Relaxed structures: Pnma Ni3B(001) on Pmc21 AlGaN2(010) [wurtzite (10-10)]

1 cell of Ni3B(001) on 2 of AlGaN2(010), with [100] along [001]; the film is strained by −1.0% and −3.9% in the plane and +2.8% along its normal. The learned potential PET-MAD placed the film on the substrate, for up to three pairs of terminations. DFT then relaxed up to 6 Å on each side of the interface, with the rest of the substrate held and the rest of the film rigid, and the same atoms of each slab alone.

The interface (16 Al, 12 B, 16 Ga, 32 N and 36 Ni atoms), relaxed in r2SCAN+rVV10:
112
Lattice="0 5.0877 0 -6.2829 0 0 0 0 48" pbc="T T F"
N -3.141 1.965 7.086
N 0 1.965 7.086
Ga -3.142 0.17 7.3
Ga 0 0.17 7.3
Al -4.711 2.531 7.849
Al -1.57 2.531 7.849
N -4.712 4.422 7.955
N -1.57 4.422 7.955
N -4.713 1.895 9.69
N -1.571 1.895 9.69
Al -4.712 0.012 9.774
Al -1.571 0.012 9.774
Ga -3.142 2.53 10.618
Ga -0.001 2.53 10.618
N -3.142 4.499 10.6
N 0 4.499 10.6
Ga -3.142 0.002 12.458
Ga 0 0.002 12.458
N -3.142 1.963 12.487
N 0 1.963 12.487
Al -4.712 2.544 13.359
Al -1.571 2.544 13.359
N -4.712 4.433 13.396
N -1.571 4.433 13.396
N -4.712 1.889 15.124
N -1.571 1.889 15.124
Al -4.712 0 15.161
Al -1.571 0 15.161
N -3.142 4.507 16.033
N 0 4.507 16.033
Ga -3.142 2.546 16.062
Ga 0 2.546 16.062
Ga -3.142 0.002 17.893
Ga 0 0.002 17.893
N -3.142 1.963 17.922
N 0 1.963 17.922
Al -4.712 2.544 18.794
Al -1.571 2.544 18.794
N -4.712 4.433 18.831
N -1.571 4.433 18.831
Al -4.712 0 20.596
Al -1.571 0 20.596
N -4.712 1.889 20.559
N -1.571 1.889 20.559
Ga -3.142 2.546 21.497
Ga 0 2.546 21.497
N -3.142 4.507 21.468
N 0 4.507 21.468
Ga -6.281 0.003 23.322
N -3.144 1.953 23.34
Ga -3.141 5.086 23.32
N -0.005 1.96 23.358
Al -4.704 2.532 24.23
Al -1.589 2.534 24.236
N -4.713 4.422 24.254
N -1.566 4.425 24.252
N -4.707 1.858 25.977
N -1.61 1.866 25.994
Al -4.693 5.067 26.012
Al -1.578 5.074 26.007
N -3.131 4.354 26.841
N -6.274 4.535 26.904
Ga -0.017 2.493 26.957
Ga -3.174 2.334 27.146
B -0.06 0.061 28.214
B -3.037 4.569 28.274
Ni -1.8 0.805 29.109
Ni -4.13 0.91 29.096
Ni -6.13 2.005 29.137
Ni -4.171 3.431 29.649
Ni -1.773 3.428 29.657
Ni -6.095 4.902 30.088
B -2.986 1.968 30.414
B -6.133 3.11 30.801
Ni -3.003 0.055 31.128
Ni -4.916 1.635 31.324
Ni -1.076 1.63 31.322
Ni -4.925 4.106 32.091
Ni -1.061 4.12 32.076
Ni -2.992 2.606 32.326
B -6.135 0.547 32.587
B -2.994 4.44 33.023
Ni -6.14 2.374 33.404
Ni -4.197 0.856 33.533
Ni -1.797 0.857 33.532
Ni -4.189 3.433 34.357
Ni -1.8 3.435 34.36
Ni -6.142 4.924 34.484
B -2.994 1.906 34.82
B -6.134 3.115 35.285
Ni -2.988 0.098 35.624
Ni -1.046 1.583 35.748
Ni -4.941 1.586 35.75
Ni -4.938 4.133 36.576
Ni -1.047 4.131 36.581
Ni -2.993 2.633 36.704
B -6.135 0.574 37.037
B -2.994 4.444 37.498
Ni -6.136 2.384 37.829
Ni -4.191 0.89 37.975
Ni -1.798 0.889 37.975
Ni -4.196 3.41 38.786
Ni -1.793 3.409 38.787
Ni -6.135 4.926 38.895
B -2.995 1.873 39.293
B -6.136 3.087 39.753
Ni -2.994 0.077 40.049
Ni -4.932 1.546 40.243
Ni -1.056 1.543 40.242
Ni -2.993 2.871 40.936
Ni -4.973 4.197 40.921
Ni -1.014 4.201 40.92

The strained slab of Pnma Ni3B(001) alone (12 B and 36 Ni atoms), relaxed in r2SCAN+rVV10:
48
Lattice="0 5.0877 0 -6.2829 0 0 0 0 25.6" pbc="T T F"
B -6.141 0.723 6.537
Ni -6.14 2.553 6.819
B -2.999 4.584 6.997
Ni -4.278 0.887 7.118
Ni -1.72 0.887 7.117
Ni -4.209 3.377 7.828
Ni -1.789 3.378 7.828
Ni -6.141 4.907 8.206
B -2.999 1.923 8.427
B -6.14 3.035 8.782
Ni -2.999 0.049 9.122
Ni -4.925 1.591 9.39
Ni -1.072 1.591 9.389
Ni -4.927 4.06 10.146
Ni -1.071 4.059 10.146
Ni -2.999 2.551 10.366
B -6.14 0.495 10.626
B -2.999 4.39 11.054
Ni -6.141 2.324 11.455
Ni -4.198 0.802 11.589
Ni -1.802 0.804 11.584
Ni -4.193 3.382 12.406
Ni -1.804 3.384 12.408
Ni -6.145 4.873 12.533
B -2.998 1.854 12.869
B -6.138 3.063 13.333
Ni -2.992 0.046 13.673
Ni -4.944 1.535 13.799
Ni -1.05 1.532 13.797
Ni -4.941 4.082 14.625
Ni -1.051 4.079 14.63
Ni -2.997 2.582 14.752
B -6.139 0.523 15.085
B -2.998 4.393 15.547
Ni -6.139 2.333 15.878
Ni -4.194 0.839 16.024
Ni -1.802 0.838 16.024
Ni -4.199 3.359 16.835
Ni -1.797 3.358 16.836
Ni -6.139 4.875 16.944
B -2.999 1.821 17.342
B -6.14 3.035 17.802
Ni -2.998 0.025 18.098
Ni -4.936 1.494 18.292
Ni -1.059 1.492 18.29
Ni -2.996 2.82 18.985
Ni -4.977 4.146 18.97
Ni -1.018 4.15 18.969

The interface (16 Al, 12 B, 16 Ga, 32 N and 36 Ni atoms), relaxed in r2SCAN+rVV10:
112
Lattice="0 5.0877 0 -6.2829 0 0 0 0 48" pbc="T T F"
N -3.141 1.965 7.192
N 0 1.965 7.192
Ga -3.142 0.17 7.406
Ga 0 0.17 7.406
Al -4.711 2.531 7.954
Al -1.57 2.531 7.954
N -4.712 4.422 8.061
N -1.57 4.422 8.061
N -4.713 1.895 9.796
N -1.571 1.895 9.796
Al -4.712 0.012 9.88
Al -1.571 0.012 9.88
Ga -3.142 2.53 10.724
Ga -0.001 2.53 10.724
N -3.142 4.499 10.706
N 0 4.499 10.706
Ga -3.142 0.002 12.563
Ga 0 0.002 12.563
N -3.142 1.963 12.593
N 0 1.963 12.593
Al -4.712 2.544 13.465
Al -1.571 2.544 13.465
N -4.712 4.433 13.502
N -1.571 4.433 13.502
N -4.712 1.889 15.23
N -1.571 1.889 15.23
Al -4.712 0 15.267
Al -1.571 0 15.267
N -3.142 4.507 16.139
N 0 4.507 16.139
Ga -3.142 2.546 16.168
Ga 0 2.546 16.168
Ga -3.142 0.002 17.999
Ga 0 0.002 17.999
N -3.142 1.963 18.028
N 0 1.963 18.028
Al -4.712 2.544 18.9
Al -1.571 2.544 18.9
N -4.712 4.433 18.937
N -1.571 4.433 18.937
Al -4.712 0 20.702
Al -1.571 0 20.702
N -4.712 1.889 20.665
N -1.571 1.889 20.665
Ga -3.142 2.546 21.603
Ga 0 2.546 21.603
N -3.142 4.507 21.574
N 0 4.507 21.574
Ga -6.277 0.008 23.427
Ga -3.146 0.007 23.429
N -3.139 1.965 23.456
N 0 1.965 23.456
Al -4.711 2.553 24.316
Al -1.569 2.553 24.325
N -1.569 4.439 24.348
N -4.713 4.44 24.375
Al -1.569 0.013 26.105
N -4.71 1.879 26.064
N -1.567 1.882 26.091
Al -4.713 5.071 26.164
N -3.103 4.475 26.971
N -0.039 4.476 26.983
Ga -6.273 2.497 27.067
Ga -3.144 2.502 27.063
Ni -1.545 3.856 28.605
Ni -5.919 0.112 28.741
Ni -3.464 0.102 28.737
B -4.687 1.543 28.776
Ni -5.93 2.752 29.512
Ni -3.447 2.754 29.51
Ni -1.55 1.178 29.8
B -4.691 4.221 30.1
B -1.548 3.036 30.437
Ni -4.689 0.982 30.776
Ni -2.751 4.543 31.011
Ni -0.345 4.543 31.013
Ni -2.753 2.03 31.805
Ni -0.343 2.029 31.805
Ni -4.69 3.538 31.988
B -1.548 0.512 32.28
B -4.69 1.71 32.721
Ni -1.548 3.773 33.087
Ni -5.886 0.196 33.224
Ni -3.494 0.194 33.22
Ni -5.883 2.722 34.045
Ni -3.494 2.72 34.048
Ni -1.553 1.231 34.172
B -4.688 4.25 34.508
B -1.546 3.041 34.973
Ni -4.683 0.97 35.313
Ni -2.74 4.572 35.436
Ni -0.352 4.569 35.438
Ni -2.743 2.008 36.266
Ni -0.348 2.006 36.261
Ni -4.688 3.509 36.38
B -1.546 0.489 36.758
B -4.688 1.696 37.193
Ni -1.547 3.752 37.487
Ni -5.89 0.165 37.672
Ni -3.488 0.164 37.672
Ni -5.894 2.758 38.46
Ni -3.485 2.758 38.462
Ni -1.548 1.203 38.642
B -4.689 4.283 38.993
B -1.548 3.07 39.385
Ni -4.687 1.017 39.7
Ni -2.765 4.546 40.002
Ni -0.328 4.546 40
Ni -2.747 2.048 40.644
Ni -0.346 2.048 40.641
Ni -4.689 3.321 40.662
B -1.547 0.618 40.862

The strained slab of Pnma Ni3B(001) alone (12 B and 36 Ni atoms), relaxed in r2SCAN+rVV10:
48
Lattice="0 5.0877 0 -6.2829 0 0 0 0 25.6" pbc="T T F"
B -4.687 1.602 6.661
Ni -5.899 0.183 6.885
Ni -3.474 0.186 6.885
Ni -1.546 3.965 6.861
Ni -5.902 2.749 7.541
Ni -3.471 2.748 7.541
Ni -1.545 1.192 7.833
B -4.686 4.241 8.11
B -1.545 3.015 8.528
Ni -4.687 1.009 8.904
Ni -2.743 4.549 9.069
Ni -0.347 4.549 9.07
Ni -2.745 2.051 9.863
Ni -0.345 2.051 9.863
Ni -4.687 3.553 10.028
B -1.545 0.522 10.338
B -4.687 1.732 10.786
Ni -1.546 3.788 11.154
Ni -5.884 0.211 11.276
Ni -3.492 0.209 11.272
Ni -5.881 2.739 12.102
Ni -3.491 2.736 12.104
Ni -1.55 1.248 12.228
B -4.686 4.266 12.565
B -1.543 3.057 13.029
Ni -4.68 0.987 13.369
Ni -2.738 4.588 13.492
Ni -0.349 4.585 13.495
Ni -2.74 2.024 14.322
Ni -0.345 2.022 14.317
Ni -4.685 3.526 14.437
B -1.543 0.506 14.814
B -4.686 1.712 15.249
Ni -1.545 3.769 15.544
Ni -5.887 0.181 15.728
Ni -3.485 0.181 15.728
Ni -5.891 2.774 16.516
Ni -3.483 2.775 16.518
Ni -1.545 1.219 16.699
B -4.686 4.299 17.05
B -1.545 3.087 17.441
Ni -4.684 1.034 17.756
Ni -2.762 4.562 18.058
Ni -0.325 4.562 18.056
Ni -2.745 2.065 18.7
Ni -0.343 2.064 18.698
Ni -4.686 3.338 18.719
B -1.544 0.634 18.918

The interface (16 Al, 12 B, 16 Ga, 32 N and 36 Ni atoms), relaxed in r2SCAN+rVV10:
112
Lattice="0 5.0877 0 -6.2829 0 0 0 0 48" pbc="T T F"
N -3.141 1.965 7.17
N 0 1.965 7.17
Ga -3.142 0.17 7.383
Ga 0 0.17 7.383
Al -4.711 2.531 7.932
Al -1.57 2.531 7.932
N -4.712 4.422 8.038
N -1.57 4.422 8.038
N -4.713 1.895 9.774
N -1.571 1.895 9.774
Al -4.712 0.012 9.858
Al -1.571 0.012 9.858
Ga -3.142 2.53 10.701
Ga -0.001 2.53 10.701
N -3.142 4.499 10.683
N 0 4.499 10.683
Ga -3.142 0.002 12.541
Ga 0 0.002 12.541
N -3.142 1.963 12.57
N 0 1.963 12.57
Al -4.712 2.544 13.442
Al -1.571 2.544 13.442
N -4.712 4.433 13.479
N -1.571 4.433 13.479
Al -4.712 0 15.245
Al -1.571 0 15.245
N -4.712 1.889 15.207
N -1.571 1.889 15.207
Ga -3.142 2.546 16.146
Ga 0 2.546 16.146
N -3.142 4.507 16.117
N 0 4.507 16.117
Ga -3.142 0.002 17.976
Ga 0 0.002 17.976
N -3.142 1.963 18.005
N 0 1.963 18.005
Al -4.712 2.544 18.877
Al -1.571 2.544 18.877
N -4.712 4.433 18.915
N -1.571 4.433 18.915
N -4.712 1.889 20.642
N -1.571 1.889 20.642
Al -4.712 0 20.68
Al -1.571 0 20.68
Ga -3.142 2.546 21.581
Ga 0 2.546 21.581
N -3.142 4.507 21.552
N 0 4.507 21.552
Ga -3.137 0.002 23.406
Ga -0.006 0.002 23.405
N -6.282 1.959 23.433
N -3.143 1.959 23.433
Al -4.713 2.542 24.307
Al -1.571 2.542 24.297
N -4.713 4.43 24.323
N -1.571 4.429 24.355
N -1.572 1.867 26.045
N -4.713 1.87 26.073
Al -1.572 5.049 26.14
Al -4.713 5.081 26.077
N -6.243 4.433 26.976
N -3.183 4.433 26.974
Ga -3.134 2.469 27.074
Ga -0.01 2.468 27.074
Ni -2.817 0.432 28.531
Ni -0.336 0.433 28.531
Ni -4.719 4.059 28.598
B -1.577 1.895 29.076
B -4.719 0.774 29.456
Ni -1.577 3.761 29.736
Ni -5.945 2.315 29.767
Ni -3.493 2.315 29.766
Ni -5.911 4.733 30.693
Ni -3.527 4.733 30.692
Ni -1.577 1.173 30.878
B -4.719 3.231 31.169
B -1.577 4.422 31.636
Ni -4.719 1.404 31.887
Ni -2.783 2.91 32.093
Ni -0.372 2.91 32.095
Ni -2.781 0.373 32.911
Ni -0.374 0.373 32.911
Ni -4.718 3.958 33.061
B -1.577 1.892 33.379
B -4.718 0.694 33.843
Ni -1.582 3.712 34.18
Ni -5.913 2.222 34.306
Ni -3.524 2.224 34.303
Ni -5.913 4.765 35.138
Ni -3.524 4.768 35.141
Ni -1.583 1.169 35.265
B -4.718 3.238 35.601
B -1.578 4.445 36.068
Ni -4.719 1.43 36.403
Ni -2.777 2.913 36.518
Ni -0.379 2.912 36.517
Ni -0.377 0.385 37.348
Ni -2.78 0.384 37.352
Ni -4.721 3.981 37.484
B -1.578 1.896 37.826
B -4.72 0.699 38.306
Ni -1.578 3.735 38.541
Ni -5.925 2.231 38.732
Ni -3.515 2.233 38.733
Ni -5.934 4.765 39.609
Ni -3.506 4.762 39.607
Ni -1.581 1.143 39.748
B -4.719 3.293 40.173
B -1.578 4.399 40.422
Ni -4.719 1.449 40.675
Ni -2.772 2.899 40.873
Ni -0.381 2.899 40.872

The strained slab of Pnma Ni3B(001) alone (12 B and 36 Ni atoms), relaxed in r2SCAN+rVV10:
48
Lattice="0 5.0877 0 -6.2829 0 0 0 0 25.6" pbc="T T F"
Ni -2.768 0.345 6.631
Ni -0.39 0.345 6.632
Ni -4.721 3.972 6.839
B -1.579 1.849 7.087
B -4.72 0.744 7.316
Ni -1.578 3.676 7.763
Ni -5.937 2.196 7.908
Ni -3.503 2.196 7.906
Ni -5.927 4.753 8.773
Ni -3.513 4.753 8.773
Ni -1.578 1.175 8.964
B -4.72 3.227 9.201
B -1.578 4.422 9.689
Ni -4.72 1.414 10.019
Ni -2.779 2.914 10.169
Ni -0.377 2.914 10.171
Ni -2.78 0.355 10.995
Ni -0.377 0.355 10.996
Ni -4.719 3.943 11.12
B -1.578 1.878 11.45
B -4.718 0.675 11.921
Ni -1.582 3.693 12.258
Ni -5.913 2.203 12.385
Ni -3.524 2.205 12.382
Ni -5.913 4.747 13.217
Ni -3.524 4.749 13.219
Ni -1.583 1.15 13.344
B -4.718 3.219 13.68
B -1.578 4.427 14.147
Ni -4.719 1.412 14.482
Ni -2.777 2.895 14.597
Ni -0.38 2.894 14.595
Ni -2.78 0.365 15.431
Ni -0.377 0.366 15.427
Ni -4.721 3.962 15.563
B -1.579 1.877 15.905
B -4.72 0.68 16.385
Ni -1.578 3.716 16.62
Ni -5.926 2.212 16.811
Ni -3.516 2.214 16.811
Ni -5.934 4.747 17.688
Ni -3.506 4.744 17.686
Ni -1.581 1.124 17.827
B -4.72 3.275 18.252
B -1.578 4.381 18.5
Ni -4.719 1.431 18.753
Ni -2.772 2.88 18.951
Ni -0.382 2.881 18.951
